Relaxed structures: amorphous Si54Al46 oxynitride with 17% N

A learned potential made each cell by melting and quenching, and DFT then relaxed it at 0 K.

A cell of the glass, with its volume free (Al17N11O51Si21), relaxed in r2SCAN+rVV10:
100
Lattice="10.6425 0 0 0 10.6425 0 0 0 10.6425" pbc="T T T"
Si 7.621 6.271 0.281
O 2.051 6.934 0.427
O 7.423 7.902 0.399
O 8.235 0.083 0.456
O 1.674 1.648 0.54
O 4.398 5.737 0.62
O 2.865 9.966 0.69
Al 0.946 3.279 0.82
O 9.781 2.569 0.86
O 2.877 3.616 1.175
O 7.363 5.517 1.642
Si 3.919 4.71 1.794
O 0.595 4.649 1.937
Al 1.545 6.223 1.908
O 7.588 2.74 2.183
O 5.104 3.842 2.323
O 9.002 8.827 2.34
Al 8.231 10.353 2.293
Si 9.117 2.444 2.434
Si 2.847 9.662 2.383
O 6.536 10.474 2.467
Al 6.731 4.2 2.629
O 3.8 8.363 2.564
O 1.293 9.338 2.592
N 3.048 5.697 2.878
Al 10.494 8.516 3.037
N 9.443 0.92 3.071
O 0.319 6.797 3.106
N 3.541 0.235 3.372
O 9.59 3.519 3.642
Al 5.403 0.008 3.72
Al 10.586 5.067 3.651
Al 4.357 7.778 4.117
Si 10.237 0.565 4.51
N 6.792 4.422 4.458
Si 2.818 5.537 4.509
O 5.43 9.081 4.595
O 10.223 9.516 4.645
O 1.172 0.757 4.676
Si 2.802 0.977 4.712
O 2.848 2.566 4.866
O 1.366 4.777 4.867
O 9.359 5.447 5.014
O 5.821 1.041 5.097
Al 8.37 3.911 5.064
O 5.616 6.783 5.06
N 2.813 7.157 5.148
O 4.055 4.783 5.229
Si 5.654 5.134 5.43
O 9.42 0.972 5.848
N 8.277 8.05 5.798
Al 6.436 8.3 5.878
Al 1.775 3.337 5.964
Si 9.16 6.6 6.136
Si 9.712 8.89 6.078
N 0.055 7.418 6.168
Si 1.683 7.721 6.181
N 3.493 0.389 6.251
Si 5.236 0.548 6.495
O 8.516 3.208 6.607
O 0.44 2.682 6.78
O 5.939 9.735 6.972
Si 9.602 2.117 7.073
N 5.835 4.941 7.15
O 2.022 8.953 7.109
O 2.616 4.037 7.368
O 10.139 9.748 7.373
O 6.224 7.465 7.646
Si 2.758 10.344 7.605
N 8.564 6.033 7.654
O 5.538 1.511 7.778
Al 4.265 4.614 8.027
Si 6.864 5.968 8.03
O 0.346 5.279 8.369
Al 5.426 8.78 8.472
O 9.372 1.661 8.623
O 3.972 9.817 8.551
O 1.941 0.538 8.701
Si 1.841 4.785 8.665
N 3.145 5.865 8.865
Si 9.765 6.204 8.885
Si 9.979 9.198 8.904
O 10.456 7.662 8.956
O 8.363 9.206 9.026
Si 5.524 2.035 9.304
O 4.455 3.329 9.298
O 6.698 5.791 9.631
O 1.624 3.613 9.769
O 6.965 2.271 9.913
O 6.074 9.806 9.869
O 4.412 8.032 10.001
O 0.027 9.955 10.116
Al 8.601 1.709 10.196
O 4.433 1.187 10.293
Si 3.49 6.709 10.317
Al 4.326 9.952 10.345
Al 1.486 0.144 10.373
Al 3.129 2.538 10.425
O 9.141 5.908 10.35
Si 7.554 9.379 10.403

A cell of the glass, with its volume free (Al17N11O51Si21), relaxed in r2SCAN+rVV10:
100
Lattice="10.665 0 0 0 10.665 0 0 0 10.665" pbc="T T T"
O 10.539 2.705 0.04
O 0.308 0.017 0.107
O 2.373 3.134 0.617
O 8.997 5.814 0.609
O 0.981 7.956 0.617
O 4.773 10.232 0.592
N 8.14 1.021 0.91
O 6.371 6.316 0.92
Al 2.71 7.737 1.114
Si 0.862 3.091 1.228
O 0.623 4.675 1.753
O 8.976 3.406 2.035
Si 8.019 2.116 2.137
Si 4.615 10.108 2.193
Al 9.363 5.087 2.274
O 3.593 8.771 2.321
O 2.344 6.679 2.524
O 0.656 2.223 2.599
Al 6.294 6.334 2.633
O 3.99 0.809 2.709
N 6.492 2.623 2.721
O 6.155 9.956 2.699
O 7.682 5.257 2.981
Si 1.227 5.578 3.07
O 9.06 8.675 3.06
N 10.359 6.271 3.333
O 5.338 5.036 3.5
Al 7.407 9.023 3.45
Al 5.062 1.764 3.626
Si 6.704 4.058 3.555
O 8.805 1.539 3.658
N 6.416 7.574 3.851
Si 10.147 7.837 3.938
Al 2.756 8.181 3.879
Si 10.458 2 3.976
O 0.964 8.524 4.178
N 2.021 4.694 4.271
O 0.36 0.673 4.635
O 4.389 3.037 4.633
Al 3.836 4.811 4.583
O 3.859 6.918 4.702
O 3.064 9.689 4.657
N 6.02 1.028 4.986
Al 7.598 1.808 4.988
N 10.321 3.401 5.017
O 7.399 3.616 4.98
Si 5.337 7.562 5.098
O 7.642 9.645 5.225
Al 1.575 10.254 5.212
O 9.573 7.885 5.499
Si 1.168 4.004 5.609
O 5.176 9.033 5.723
Si 6.14 10.288 5.802
Al 8.844 3.86 6.085
Si 8.688 8.915 6.313
O 1.965 2.75 6.352
Al 4.656 2.868 6.417
O 3.999 4.614 6.371
O 5.747 6.674 6.435
O 8.49 1.993 6.544
O 0.93 5.123 6.787
O 1.743 0.103 6.868
O 8.334 5.164 7.025
O 9.431 10.166 7
O 4.177 1.338 7.137
Al 4.305 6.001 7.368
O 7.833 8.094 7.431
O 6.426 10.571 7.36
Si 1.637 1.571 7.475
Si 9.295 1.008 7.6
O 5.987 3.195 7.583
Al 7.139 6.257 7.559
N 2.804 6.95 7.83
O 0.023 1.748 7.862
Si 5.019 0.402 8.134
Si 1.592 5.724 8.167
O 5.554 5.513 8.523
N 4.273 9.571 8.584
Si 3.009 8.359 8.801
O 2.371 1.923 8.903
O 2.434 4.525 8.897
Si 5.778 3.929 8.996
O 8.624 0.834 9.094
O 1.573 9.077 9.066
O 0.435 6.083 9.203
Al 8.013 8.363 9.214
O 7.608 6.64 9.309
O 5.71 1.105 9.419
Si 2.889 3.218 9.735
O 4.497 3.425 9.841
N 9.615 8.472 9.895
O 7.062 4.167 10.039
O 6.676 9.27 9.972
Si 4.936 9.127 10.103
Al 7.105 0.476 10.196
Si 0.422 9.205 10.209
N 3.792 7.862 10.328
Al 10.275 6.866 10.459
Al 9.709 1.192 10.597
Si 7.452 5.654 10.596

A cell of the glass, with its volume free (Al18N10O52Si20), relaxed in r2SCAN+rVV10:
100
Lattice="10.4876 0 0 0 10.4876 0 0 0 10.4876" pbc="T T T"
O 1.833 0.026 0.117
O 5.053 9.36 0.068
O 7.595 9.937 0.127
Si 9.273 2.772 0.174
O 10.001 9.027 0.229
O 4.677 6.731 0.26
O 7.329 7.266 0.284
Si 6.121 0.099 0.413
O 9.595 1.21 0.549
O 10.395 3.886 0.662
Si 4.254 8.195 0.836
O 7.989 3.158 1.017
Al 0.429 5.639 0.986
O 2.69 8.252 1.029
Si 6.769 4.152 1.327
Al 1.204 9.242 1.262
Al 1.995 1.562 1.445
O 3.785 1.647 1.439
O 9.361 6.429 1.372
N 6.114 0.216 2.173
O 5.692 3.312 2.193
O 1.261 0.212 2.415
O 6.894 5.361 2.423
O 5.034 8.225 2.355
O 1.562 2.89 2.519
O 0.566 8.181 2.507
Al 5.106 1.692 2.627
N 1.313 5.601 2.635
Al 8.165 6.59 2.651
Si 6.25 9.312 3.133
Si 2.063 4.191 3.298
Si 1.416 7.129 3.336
O 3.646 4.258 3.463
N 7.586 8.261 3.463
Al 5.317 4.729 3.686
O 2.856 7.74 3.808
Si 4.435 7.744 3.906
Si 1.091 0.551 4.019
O 10.249 1.485 4.137
O 5.125 6.384 4.22
O 2.47 1.217 4.445
O 5.096 1.745 4.433
N 8.732 6.097 4.489
O 7.638 1.72 4.62
N 5.226 9.154 4.552
O 0.711 6.96 4.847
O 1.39 4.274 4.886
Si 8.13 7.63 4.963
O 0.938 9.77 4.957
N 6.279 4.079 5.061
Al 10.369 5.317 5.064
Si 9.143 1.989 5.17
Si 6.346 2.461 5.344
O 9.165 3.653 5.426
Al 3.711 1.508 5.546
Al 7.563 5.077 5.794
Al 0.412 8.427 5.77
O 9.103 8.659 5.915
O 7.128 6.998 6.184
Si 5.135 9.341 6.241
O 9.102 0.933 6.496
O 3.394 2.876 6.492
Al 1.834 3.526 6.512
O 4.059 8.129 6.609
O 4.385 0.249 6.657
O 0.357 2.649 6.774
O 6.249 1.957 6.885
O 0.127 5.369 6.91
N 6.568 9.307 7.216
Al 8.37 9.882 7.22
O 1.259 7.981 7.258
Al 9.539 3.948 7.381
O 8.046 4.785 7.442
Si 7.034 7.692 7.713
Si 2.92 7.908 7.743
Al 10.295 1.361 7.868
O 1.214 0.383 8.021
Al 5.278 1.177 8.118
Al 0.853 6.413 8.144
O 1.819 4.02 8.349
N 2.76 6.369 8.354
O 6.018 6.767 8.541
O 8.46 7.992 8.455
O 9.157 0.119 8.69
O 3.044 9.127 8.765
O 3.579 1.192 8.883
N 9.903 2.925 9.033
Si 2.374 0.096 9.069
Si 2.994 4.973 9.223
O 4.144 3.956 9.613
O 10.464 6.457 9.669
Si 0.993 3.56 9.797
N 5.823 1.433 9.913
Si 6.151 6.393 10.124
Al 4.118 2.284 10.244
Al 9.047 7.429 10.261
Si 9.099 10.327 10.304
O 1.95 2.414 10.363
O 6.444 4.824 10.39
O 1.864 4.965 10.46

A cell of the glass, with its volume free (Al17N11O51Si21), relaxed in r2SCAN+rVV10:
100
Lattice="10.9035 0 0 0 10.9035 0 0 0 10.9035" pbc="T T T"
O 5.24 6.541 0.11
Al 5.784 2.126 0.199
O 0.469 10.738 0.22
O 8.483 3.879 0.267
Si 7.062 10.506 0.337
N 4.115 1.434 0.429
Si 9.913 7.654 0.544
Al 10.107 3.172 0.573
O 3.959 9.473 0.687
O 3.274 4.055 0.839
O 10.638 6.246 0.985
Al 4.886 8.085 1.013
O 7.041 1.107 1.103
O 1.506 2.045 1.139
O 5.889 3.694 1.08
Si 3.064 2.498 1.237
O 9.836 1.557 1.306
O 6.575 9.147 1.314
Si 0.469 0.82 1.448
Al 4.487 5.206 1.355
Si 7.389 4.121 1.579
N 7.461 5.766 1.553
O 3.762 6.919 1.802
N 9.12 8.173 1.891
O 10.647 3.889 2.101
Si 0.06 5.474 2.408
Al 8.384 1.3 2.467
N 1.541 8.431 2.52
Si 7.824 9.022 2.58
O 3.487 2.371 2.842
O 7.938 3.171 2.76
O 1.578 5.778 2.81
Al 8.431 6.654 2.777
Si 2.509 7.146 2.895
O 8.075 10.545 2.914
N 0.751 0.273 3.035
O 4.696 4.861 3.112
Si 1.505 9.753 3.417
N 9.739 5.59 3.632
N 7.308 7.864 3.69
Si 4.119 3.461 3.817
Al 9.583 3.49 3.828
O 9.385 1.719 3.866
O 3.36 7.142 4.263
Al 10.884 1.133 4.516
O 2.937 4.319 4.634
O 0.456 2.913 4.736
Al 4.299 5.784 4.78
O 2.284 9.836 4.823
N 5.247 3.044 4.973
O 6.291 5.725 4.996
Si 7.076 7.217 5.213
Al 6.719 4.039 5.521
Al 9.578 5.614 5.484
N 8.68 3.923 5.596
Al 1.536 3.94 5.661
O 10.699 10.896 5.779
O 8.476 6.863 5.937
O 0.497 5.454 5.968
O 6.11 8.062 6.192
Si 2.275 9.29 6.347
O 1.249 8.028 6.505
Al 4.553 2.767 6.65
N 4.189 6.133 6.609
O 8.631 1.382 6.822
O 3.742 8.855 6.846
Si 9.123 2.9 6.945
O 2.934 3.787 7.027
Si 0.817 6.615 7.145
Si 4.795 7.662 7.05
Al 9.744 0.068 7.197
O 6.067 3.654 7.225
O 4.027 1.269 7.26
O 10.771 2.958 7.338
O 1.882 10.528 7.304
Si 3.307 5.251 7.72
O 10.312 6.703 7.872
Si 2.838 0.641 8.135
O 1.908 5.966 8.126
O 9.486 9.534 8.233
O 8.465 3.559 8.278
O 5.218 7.534 8.639
O 1.905 1.856 8.686
Si 6.901 3.718 8.665
O 10.409 0.815 8.78
Si 0.348 2.237 8.765
Al 9.636 7.921 8.841
O 4.147 5.095 9.097
N 6.809 5.282 9.308
O 3.351 10.623 9.341
Si 5.376 6.122 9.431
O 6.321 2.522 9.528
O 0.013 3.19 9.986
Al 10.138 10.32 9.954
O 8.814 7.07 10.22
O 5.818 10.677 10.23
O 10.648 8.518 10.255
Al 7.957 5.622 10.661
O 8.504 10.257 10.658
Si 4.202 10.778 10.682
